Relaxed structures: P63/mmc Tc(10-10) on P3121 BiPO4(0001)

7 cells of Tc(10-10) on 2 of BiPO4(0001), with [2-423] along [1-210]; the film is strained by +4.0% and −3.9% in the plane and +0.5% along its normal. The learned potential PET-MAD placed the film on the substrate, for up to three pairs of terminations. DFT then relaxed up to 6 Å on each side of the interface, with the rest of the substrate held and the rest of the film rigid, and the same atoms of each slab alone.

The interface (18 Bi, 72 O, 18 P and 70 Tc atoms), relaxed in r2SCAN+rVV10:
178
Lattice="3.4763 6.0212 0 -10.429 6.0212 0 0 0 44.8" pbc="T T F"
O -3.018 3.397 7.143
O -0.487 3.239 7.156
Bi 1.585 2.76 7.334
O -6.991 9.986 7.342
O -4.482 10.322 7.387
P -1.828 3.402 8.002
P -5.702 9.85 8.193
O -1.625 4.7 8.887
O -5.623 8.475 8.863
O -1.831 2.278 9.113
Bi -7.048 5.591 9.072
O 1.297 3.933 9.213
Bi -0.023 6.124 9.187
O -8.635 7.624 9.208
O -5.782 3.879 9.296
O -1.61 7.516 9.331
O -5.649 10.855 9.423
P 1.505 2.762 10.226
P -1.978 8.721 10.2
O 0.306 2.481 11.11
O -3.161 8.364 11.115
O -4.311 3.035 11.191
Bi -1.863 3.18 11.195
O -0.395 5.379 11.235
O -7.774 9.045 11.179
Bi -5.293 9.07 11.235
O -7.43 5.238 11.317
O -5.662 6.908 11.434
O 1.341 7.026 11.517
P -6.531 6.011 12.316
P 0.468 6.074 12.339
O -5.664 5.075 13.168
O 1.289 5.074 13.168
Bi 1.666 2.886 13.4
O -0.865 3.001 13.447
O -7.398 6.772 13.354
O -0.445 6.772 13.354
Bi -1.81 8.907 13.4
O -4.341 9.022 13.447
O -3.203 3.653 13.632
O -6.679 9.675 13.632
P -1.949 3.376 14.474
P -5.425 9.397 14.474
O -1.563 4.6 15.316
O -5.039 10.621 15.316
O -2.166 2.25 15.502
Bi -6.809 6.021 15.548
Bi 0.144 6.021 15.548
O -5.643 8.271 15.502
O -5.643 3.772 15.595
O 1.31 3.772 15.595
O -8.515 7.442 15.78
O -1.563 7.442 15.78
P 1.527 2.646 16.622
P -1.949 8.667 16.622
O 0.274 2.368 17.464
O -3.203 8.389 17.464
O -4.341 3.02 17.65
O -7.818 9.041 17.65
Bi -1.81 3.135 17.696
O -7.398 5.27 17.743
O -0.445 5.27 17.743
Bi -5.287 9.157 17.696
O -5.664 6.968 17.928
O 1.289 6.968 17.928
P -6.531 6.021 18.77
P 0.421 6.021 18.77
O -5.664 5.075 19.612
O 1.289 5.074 19.612
Bi 1.666 2.886 19.844
O -7.398 6.772 19.798
O -0.445 6.772 19.798
Bi -1.81 8.907 19.844
O -0.865 3.001 19.89
O -4.341 9.022 19.89
O -3.203 3.653 20.076
O -6.679 9.675 20.076
P -1.966 3.33 20.913
P -5.436 9.363 20.934
O -5.056 10.58 21.783
O -2.22 2.127 21.859
O -1.57 4.448 21.896
Bi 0.122 6.005 21.87
O -5.671 8.219 21.94
O -5.439 3.701 22.031
O 1.428 3.769 22.045
Bi -6.893 6.011 21.979
O -1.665 7.28 22.153
O -8.592 7.38 22.155
P -1.889 8.547 23.046
P -8.845 8.623 23.072
O 1.516 6.622 23.808
O -3.212 8.42 23.794
O 0.279 2.421 23.854
O -4.176 2.646 24.009
Bi -1.88 2.855 24.023
O -7.691 8.819 24.042
O -7.518 5.213 24.232
Bi -5.384 9.002 24.246
O -5.549 6.711 24.312
P -6.383 5.705 25.118
P 1.613 6.062 25.241
O 0.395 5.179 25.519
O -5.51 4.562 25.647
O 2.965 5.441 25.579
Bi -2.653 6.522 25.907
O -1.914 1.391 26.106
O -6.992 6.423 26.394
Tc -4.788 3.805 27.385
Tc 0.303 4.967 27.595
Tc 2.8 6.178 27.6
Tc -6.15 7.989 27.597
Tc -3.659 8.605 27.578
Tc -2.285 4.404 27.736
Tc -8.661 7.162 27.66
Tc -2.673 1.789 28.211
Tc -0.198 2.695 28.429
Tc -6.702 5.331 28.388
Tc -4.148 6.205 28.41
Tc -1.574 7.136 28.394
Tc -8.142 9.598 28.406
Tc -5.686 10.459 28.356
Tc 1.519 5.777 29.838
Tc -2.421 9.214 29.796
Tc -3.426 3.924 29.88
Tc -0.988 5.009 29.924
Tc -9.865 6.518 29.912
Tc -7.414 7.496 29.891
Tc -4.935 8.388 29.87
Tc -1.481 2.323 30.684
Tc 1.009 3.152 30.69
Tc -7.902 4.909 30.697
Tc -5.411 5.76 30.698
Tc -2.95 6.629 30.672
Tc -6.913 10.051 30.704
Tc -0.43 7.438 30.76
Tc -4.705 3.667 32.266
Tc -2.189 4.427 32.261
Tc 0.322 5.246 32.278
Tc 2.747 6.234 32.261
Tc -8.649 7.073 32.267
Tc -6.134 7.848 32.272
Tc -3.663 8.758 32.257
Tc -2.689 1.884 33.064
Tc -0.206 2.744 33.064
Tc -6.662 5.324 33.064
Tc -4.179 6.185 33.064
Tc -1.696 7.045 33.064
Tc -8.152 9.625 33.064
Tc -5.669 10.485 33.064
Tc -3.433 4.031 34.666
Tc -0.95 4.891 34.666
Tc 1.533 5.751 34.666
Tc -9.89 6.612 34.666
Tc -7.407 7.472 34.666
Tc -4.923 8.332 34.666
Tc -2.44 9.192 34.666
Tc -1.448 2.316 35.485
Tc 1.035 3.177 35.485
Tc -7.904 4.897 35.485
Tc -5.421 5.757 35.485
Tc -2.938 6.617 35.485
Tc -0.455 7.477 35.485
Tc -6.911 10.058 35.485
Tc -4.672 3.604 37.028
Tc -2.188 4.465 37.028
Tc 0.295 5.325 37.028
Tc 2.778 6.185 37.028
Tc -8.645 7.045 37.028
Tc -6.161 7.905 37.028
Tc -3.678 8.765 37.028
Tc -2.697 1.881 37.724
Tc -0.214 2.741 37.724
Tc -6.67 5.322 37.724
Tc -4.187 6.182 37.724
Tc -1.704 7.042 37.724
Tc -8.16 9.622 37.724
Tc -5.677 10.483 37.724

The slab of P3121 BiPO4(0001) alone (18 Bi, 72 O and 18 P atoms), relaxed in r2SCAN+rVV10:
108
Lattice="3.4763 6.0212 0 -10.429 6.0212 0 0 0 32" pbc="T T F"
O -0.487 3.239 6.533
O -3.018 3.397 6.521
Bi 1.585 2.76 6.712
O -6.991 9.986 6.72
O -4.482 10.322 6.764
P -1.828 3.402 7.38
P -5.702 9.85 7.571
O -5.623 8.475 8.241
O -1.625 4.7 8.265
Bi -7.048 5.591 8.45
O -1.831 2.278 8.491
O 1.297 3.933 8.59
Bi -0.023 6.124 8.565
O -8.635 7.624 8.586
O -5.782 3.879 8.674
O -1.61 7.516 8.708
O -5.649 10.855 8.801
P 1.505 2.762 9.603
P -1.978 8.721 9.577
O 0.306 2.481 10.488
O -3.161 8.364 10.492
O -4.311 3.035 10.568
Bi -1.863 3.18 10.572
O -0.395 5.379 10.613
O -7.774 9.045 10.556
Bi -5.293 9.07 10.613
O -7.43 5.238 10.694
O -5.662 6.908 10.812
O 1.341 7.026 10.894
P -6.531 6.011 11.693
P 0.468 6.074 11.717
O -5.664 5.075 12.546
O 1.289 5.074 12.546
O -7.398 6.772 12.731
O -0.445 6.772 12.731
Bi 1.666 2.886 12.778
O -0.865 3.001 12.824
Bi -1.81 8.907 12.778
O -4.341 9.022 12.824
O -3.203 3.653 13.01
O -6.679 9.675 13.01
P -1.949 3.376 13.852
P -5.425 9.397 13.852
O -1.563 4.6 14.694
O -5.039 10.621 14.694
O -2.166 2.25 14.879
Bi -6.809 6.021 14.926
Bi 0.144 6.021 14.926
O -5.643 8.271 14.879
O -5.643 3.772 14.972
O 1.31 3.772 14.972
O -8.515 7.442 15.158
O -1.563 7.442 15.158
P 1.527 2.646 16
P -1.949 8.667 16
O 0.274 2.368 16.842
O -3.203 8.389 16.842
O -4.341 3.02 17.027
O -7.818 9.041 17.027
Bi -1.81 3.135 17.074
O -7.398 5.27 17.12
O -0.445 5.27 17.12
Bi -5.287 9.157 17.074
O -5.664 6.968 17.306
O 1.289 6.968 17.306
P -6.531 6.021 18.148
P 0.421 6.021 18.148
O -5.664 5.075 18.989
O 1.289 5.074 18.989
Bi 1.666 2.886 19.222
O -7.398 6.772 19.175
O -0.445 6.772 19.175
Bi -1.81 8.907 19.222
O -0.865 3.001 19.268
O -4.341 9.022 19.268
O -3.203 3.653 19.454
O -6.679 9.675 19.454
P -1.92 3.477 20.282
P -5.43 9.398 20.303
O -1.546 4.756 21.03
O -5.08 10.602 21.177
O -5.655 8.244 21.31
O -2.087 2.414 21.419
O -5.69 3.799 21.434
O 1.258 3.784 21.432
Bi -6.861 5.97 21.388
Bi 0.217 6 21.418
O -8.552 7.451 21.522
O -1.457 7.533 21.538
P -8.852 8.659 22.428
P -1.833 8.715 22.409
O -5.13 6.578 23.208
O 0.359 2.342 23.307
O -7.663 9.012 23.313
O -4.197 3.137 23.41
O -2.981 8.382 23.423
Bi -1.628 3.023 23.48
O -0.581 5.555 23.48
Bi -5.547 8.75 23.541
O -7.204 5.376 23.75
O 1.402 6.958 23.741
P -5.983 6.024 24.423
P 0.354 6.144 24.614
O -6.221 7.323 25.214
O -5.209 4.997 25.279
Bi -1.898 8.804 25.294
O -0.463 7.235 25.424
O 0.913 5.111 25.49

The strained slab of P63/mmc Tc(10-10) alone (70 Tc atoms), relaxed in r2SCAN+rVV10:
70
Lattice="3.4763 6.0212 0 -10.429 6.0212 0 0 0 24" pbc="T T F"
Tc -4.709 3.687 7.004
Tc -2.225 4.544 7.004
Tc 0.258 5.404 7.003
Tc 2.74 6.266 7.004
Tc -8.682 7.127 7.004
Tc -6.197 7.984 7.004
Tc -3.715 8.845 7.003
Tc -2.718 1.968 7.688
Tc -0.235 2.829 7.689
Tc -6.691 5.409 7.689
Tc -4.207 6.27 7.689
Tc -1.724 7.13 7.688
Tc -8.18 9.71 7.688
Tc -5.698 10.57 7.688
Tc -3.463 4.108 9.232
Tc -0.982 4.974 9.232
Tc 1.502 5.83 9.232
Tc -9.919 6.687 9.232
Tc -7.437 7.552 9.232
Tc -4.954 8.413 9.232
Tc -2.47 9.269 9.232
Tc -1.479 2.401 10.031
Tc 1.005 3.256 10.031
Tc -7.934 4.977 10.032
Tc -5.452 5.84 10.031
Tc -2.969 6.699 10.032
Tc -0.485 7.558 10.033
Tc -6.942 10.142 10.033
Tc -4.704 3.68 11.62
Tc -2.219 4.536 11.62
Tc 0.264 5.398 11.62
Tc 2.747 6.258 11.62
Tc -8.677 7.121 11.62
Tc -6.191 7.974 11.621
Tc -3.71 8.839 11.62
Tc -2.719 1.965 12.406
Tc -0.236 2.825 12.406
Tc -6.692 5.406 12.406
Tc -4.209 6.266 12.406
Tc -1.726 7.126 12.406
Tc -8.182 9.707 12.406
Tc -5.699 10.567 12.406
Tc -3.463 4.113 14.009
Tc -0.98 4.973 14.009
Tc 1.503 5.833 14.009
Tc -9.919 6.693 14.009
Tc -7.436 7.553 14.009
Tc -4.953 8.414 14.009
Tc -2.47 9.274 14.009
Tc -1.477 2.398 14.828
Tc 1.006 3.258 14.828
Tc -7.933 4.979 14.828
Tc -5.45 5.839 14.828
Tc -2.967 6.699 14.828
Tc -0.484 7.559 14.828
Tc -6.94 10.14 14.828
Tc -4.701 3.686 16.371
Tc -2.218 4.546 16.371
Tc 0.265 5.406 16.371
Tc 2.748 6.266 16.371
Tc -8.674 7.127 16.371
Tc -6.191 7.987 16.371
Tc -3.708 8.847 16.371
Tc -2.726 1.963 17.066
Tc -0.243 2.823 17.066
Tc -6.699 5.403 17.066
Tc -4.216 6.263 17.066
Tc -1.733 7.124 17.066
Tc -8.189 9.704 17.066
Tc -5.706 10.564 17.066
